Computed properties of RaSrTe2 (P4/mmm)

This crystal was modelled from RaTe (Fm-3m; itself a constructed crystal) by replacing 50% of the Ra by Ba in an ordered pattern, then replacing Ba by Sr.

Method
The geometry is from r2SCAN (our DFT code, 540 eV cutoff) under symmetry constraints. Values from the hybrid HSE06 (our DFT code) and PBEsol (our DFT code) follow a separate relaxation.

Computing times, on virtual CPUs of a shared AMD EPYC server
Method | k-points | One run
r2SCAN (our DFT code) | 8×8×6 | 67 s on 1 CPU
r2SCAN (VASP) | 8×8×6 | not given
PBEsol (our DFT code) | 8×8×6 | 52 s on 1 CPU
mBEEF (VASP) | 8×8×6 | not given
r2SCAN+SOC (our DFT code) | 8×8×6 | 70 s on 2 CPUs
CAM-B3LYP (VASP) | 3×3×3 | not given
HSE06 (our DFT code) | 8×8×6 | 56 s on 8 CPUs
One run is the wall time to compute the 4-atom cell from scratch, at fixed geometry with those k-points, plus any analysis of its bands, orbitals and charges, which differs between methods. Semilocal runs correct the energies, forces and stresses of CAM-B3LYP (VASP) for a coarse k-mesh, and a single run's time leaves them out.

Spin-orbit coupling is left out of the properties listed below, though the crystal holds Ra and Te.

Structure
The crystal is tetragonal (P4/mmm). Its primitive cell in extended XYZ format, in Å:
4
Lattice="0 -3.5116 -3.5116 0 -3.5116 3.5116 -7.0182 0 0" pbc="T T T"
Te -3.509 0 0
Te 0 -3.512 0
Sr 0 0 0
Ra -3.509 -3.512 0

Properties
Band gap (eV): r2SCAN gives 2.21, HSE06 gives 2.52, PBEsol gives 1.63
Formation energy (eV/atom): r2SCAN gives −1.970, HSE06 gives −1.883, PBEsol gives −1.648
Volume per atom (Å³): r2SCAN gives 43.27, HSE06 gives 42.91, PBEsol gives 41.28
Bulk modulus (GPa): r2SCAN gives 31, HSE06 gives 31, PBEsol gives 32
Harmonic-mean hole mass (m_e): r2SCAN gives 0.41, HSE06 gives 0.38, PBEsol gives 0.35
Shear modulus (GPa): r2SCAN gives 18, HSE06 gives 18, PBEsol gives 18

In r2SCAN the gap is direct; the valence edge is mainly Te p; the conduction edge is mainly Ra d and Sr d. CAM-B3LYP typically makes a semiconductor's gap 2.5 eV too wide. The hybrid CAM-B3LYP in the program VASP disagrees on the band gap, giving 5.20 eV.

Stability
At 0 K, PBEsol finds no imaginary vibration at the zone centre.